Relaxed surfaces of GeTe (Fm-3m)

Miller indices refer to the conventional cell with roughly a = 6.0 Å. A slab's termination, or an adsorbate's site, needn't be the most stable one. Unless it was free, the lattice is the bulk crystal's, which may come from another functional.

A (311) slab (18 Ge and 18 Te atoms), relaxed in r2SCAN+rVV10 with the first 18 atoms held:
36
Lattice="4.2034 0 0 0 13.9411 0 0 0 30.391" pbc="T T F"
Te 0 2.535 11.611
Te 2.102 9.505 11.611
Ge 2.102 4.436 12.507
Ge 0 11.406 12.507
Te 0 6.337 13.403
Te 2.102 13.307 13.403
Ge 0 1.267 14.299
Ge 2.102 8.238 14.299
Te 2.102 3.168 15.196
Te 0 10.139 15.196
Ge 0 5.069 16.092
Ge 2.102 12.04 16.092
Te 0 0 16.988
Te 2.102 6.971 16.988
Ge 2.102 1.901 17.884
Ge 0 8.872 17.884
Te 0 3.802 18.78
Te 2.102 10.773 18.78
Ge 0 0.048 7.417
Te 2.102 1.784 7.97
Te 0 8.724 8.063
Ge 2.102 10.341 8.892
Ge 0 3.86 9.235
Te 2.102 5.67 9.833
Te 0 12.676 9.838
Ge 2.102 0.5 10.643
Ge 0 7.653 10.617
Ge 2.102 5.837 19.748
Ge 0 12.625 19.774
Te 2.102 0.666 20.558
Te 0 7.602 20.553
Ge 0 2.477 21.156
Ge 2.102 9.937 21.499
Te 0 11.554 22.328
Te 2.102 4.553 22.421
Ge 0 6.289 22.974

A (210) slab (24 Ge and 24 Te atoms), relaxed in r2SCAN+rVV10 with the first 20 atoms held:
48
Lattice="5.9445 0 0 0 13.2923 0 0 0 30.2108" pbc="T T F"
Te 0 3.988 12.447
Ge 2.972 3.988 12.447
Ge 0 10.634 12.447
Te 2.972 10.634 12.447
Te 0 0 13.776
Ge 2.972 0 13.776
Ge 0 6.646 13.776
Te 2.972 6.646 13.776
Ge 0 2.658 15.105
Te 2.972 2.658 15.105
Te 0 9.305 15.105
Ge 2.972 9.305 15.105
Te 0 5.317 16.435
Ge 2.972 5.317 16.435
Ge 0 11.963 16.435
Te 2.972 11.963 16.435
Te 0 1.329 17.764
Ge 2.972 1.329 17.764
Ge 0 7.975 17.764
Te 2.972 7.975 17.764
Te 2.972 13.201 7.114
Ge 0 0.048 7.396
Te 2.972 9.221 8.331
Te 0 2.546 8.435
Ge 2.972 2.272 8.521
Ge 0 9.354 8.636
Ge 2.972 11.736 9.495
Te 2.972 5.283 9.825
Te 0 11.879 9.758
Ge 0 5.271 10.013
Ge 2.972 7.919 10.798
Te 0 7.989 11.024
Te 2.972 1.313 11.119
Ge 0 1.434 11.114
Ge 2.972 10.529 19.097
Te 0 10.65 19.091
Te 2.972 3.974 19.187
Ge 0 4.044 19.413
Ge 2.972 6.692 20.198
Te 0 6.68 20.386
Te 2.972 0.084 20.452
Ge 0 0.227 20.716
Ge 2.972 2.609 21.575
Ge 0 9.691 21.69
Te 2.972 9.417 21.776
Te 0 2.742 21.88
Ge 2.972 11.915 22.815
Te 0 12.055 23.097

A (100) slab (7 Ge and 7 Te atoms), relaxed in r2SCAN+rVV10 with the first 6 atoms held:
14
Lattice="4.2034 0 0 0 4.2034 0 0 0 32.0935" pbc="T T F"
Ge 0 0 13.075
Te 2.102 2.102 13.075
Te 0 0 16.047
Ge 2.102 2.102 16.047
Ge 0 0 19.019
Te 2.102 2.102 19.019
Te 2.102 2.102 7.083
Ge 0 0 7.309
Ge 2.102 2.102 9.906
Te 0 0 10.06
Te 0 0 22.034
Ge 2.102 2.102 22.188
Ge 0 0 24.785
Te 2.102 2.102 25.011

A (100) slab (3 Ge and 3 Te atoms), relaxed in r2SCAN+rVV10 with the first 2 atoms held:
6
Lattice="4.2034 0 0 0 4.2034 0 0 0 20.2045" pbc="T T F"
Te 0 0 10.102
Ge 2.102 2.102 10.102
Te 2.102 2.102 7.17
Ge 0 0 7.302
Ge 0 0 12.903
Te 2.102 2.102 13.034

A (100) slab with O added as an adsorbate (6 Ge, 1 O and 6 Te atoms), relaxed in r2SCAN+rVV10 with the first 8 atoms held:
13
Lattice="4.2034 4.2034 0 -4.2034 4.2034 0 0 0 20.2045" pbc="T T F"
Te -2.102 2.102 5.92
Te 2.102 2.102 5.92
Ge 0 0 6.052
Ge 0 4.203 6.052
Te 0 0 8.852
Ge -2.102 2.102 8.852
Ge 2.102 2.102 8.852
Te 0 4.203 8.852
Ge 3.356 4.257 11.663
Ge -0.101 4.511 11.747
Te 2.025 2.049 11.836
Te 1.939 6.464 11.958
O -3.578 4.009 12.52

A (100) slab with O added as an adsorbate (6 Ge, 1 O and 6 Te atoms), relaxed in r2SCAN+rVV10 with the first 8 atoms held:
13
Lattice="4.2034 4.2034 0 -4.2034 4.2034 0 0 0 20.2045" pbc="T T F"
Te -2.102 2.102 5.92
Te 2.102 2.102 5.92
Ge 0 0 6.052
Ge 0 4.203 6.052
Te 0 0 8.852
Ge -2.102 2.102 8.852
Ge 2.102 2.102 8.852
Te 0 4.203 8.852
Ge -0.184 4.182 11.742
Ge 3.363 4.2 11.669
Te 1.995 2.006 11.895
Te 2.001 6.396 11.886
O -3.554 4.216 12.51

A (100) slab (6 Ge and 6 Te atoms), relaxed in r2SCAN+rVV10 with the first 8 atoms held:
12
Lattice="4.2034 4.2034 0 -4.2034 4.2034 0 0 0 20.2045" pbc="T T F"
Te -2.102 2.102 5.92
Te 2.102 2.102 5.92
Ge 0 0 6.052
Ge 0 4.203 6.052
Te 0 0 8.852
Ge -2.102 2.102 8.852
Ge 2.102 2.102 8.852
Te 0 4.203 8.852
Ge -0.265 4.212 11.731
Ge 3.946 4.19 11.731
Te -2.08 2.102 11.825
Te -2.085 6.307 11.829

A (100) slab with S added as an adsorbate (6 Ge, 1 S and 6 Te atoms), relaxed in r2SCAN+rVV10 with the first 8 atoms held:
13
Lattice="4.2034 4.2034 0 -4.2034 4.2034 0 0 0 20.2045" pbc="T T F"
Te -2.102 2.102 5.92
Te 2.102 2.102 5.92
Ge 0 0 6.052
Ge 0 4.203 6.052
Te 0 0 8.852
Ge -2.102 2.102 8.852
Ge 2.102 2.102 8.852
Te 0 4.203 8.852
Ge 0.28 3.925 11.797
Te -2.021 6.233 11.839
Te 2.265 6.14 11.991
Ge -3.873 3.905 12.189
S -2.862 2.886 14.012

A (100) slab with S added as an adsorbate (6 Ge, 1 S and 6 Te atoms, net moment 0.2 μB), relaxed in r2SCAN+rVV10 with the first 8 atoms held:
13
Lattice="4.2034 4.2034 0 -4.2034 4.2034 0 0 0 20.2045" pbc="T T F"
Te -2.102 2.102 5.92
Te 2.102 2.102 5.92
Ge 0 0 6.052
Ge 0 4.203 6.052
Te 0 0 8.852
Ge -2.102 2.102 8.852
Ge 2.102 2.102 8.852
Te 0 4.203 8.852
Ge -0.259 4.203 11.738
Te 1.951 1.994 11.833
Te 1.95 6.413 11.832
Ge 3.32 4.205 12.64
S 3.928 4.205 14.59

A (100) slab with S added as an adsorbate (6 Ge, 1 S and 6 Te atoms), relaxed in r2SCAN+rVV10 with the first 8 atoms held:
13
Lattice="4.2034 4.2034 0 -4.2034 4.2034 0 0 0 20.2045" pbc="T T F"
Te -2.102 2.102 5.92
Te 2.102 2.102 5.92
Ge 0 0 6.052
Ge 0 4.203 6.052
Te 0 0 8.852
Ge -2.102 2.102 8.852
Ge 2.102 2.102 8.852
Te 0 4.203 8.852
Ge -0.162 4.414 11.704
Te 1.933 2.027 11.87
Te 1.882 6.307 11.891
Ge 3.098 4.187 12.764
S 4.15 4.184 14.508

A (100) slab with S added as an adsorbate (6 Ge, 1 S and 6 Te atoms), relaxed in r2SCAN+rVV10 with the first 8 atoms held:
13
Lattice="4.2034 4.2034 0 -4.2034 4.2034 0 0 0 20.2045" pbc="T T F"
Te -2.102 2.102 5.92
Te 2.102 2.102 5.92
Ge 0 0 6.052
Ge 0 4.203 6.052
Te 0 0 8.852
Ge -2.102 2.102 8.852
Ge 2.102 2.102 8.852
Te 0 4.203 8.852
Ge 0.119 0.15 11.735
Te 2.038 2.048 11.837
Ge -0.188 4.209 12.238
Te 2.129 6.27 12.337
S -1.019 3.269 14.165
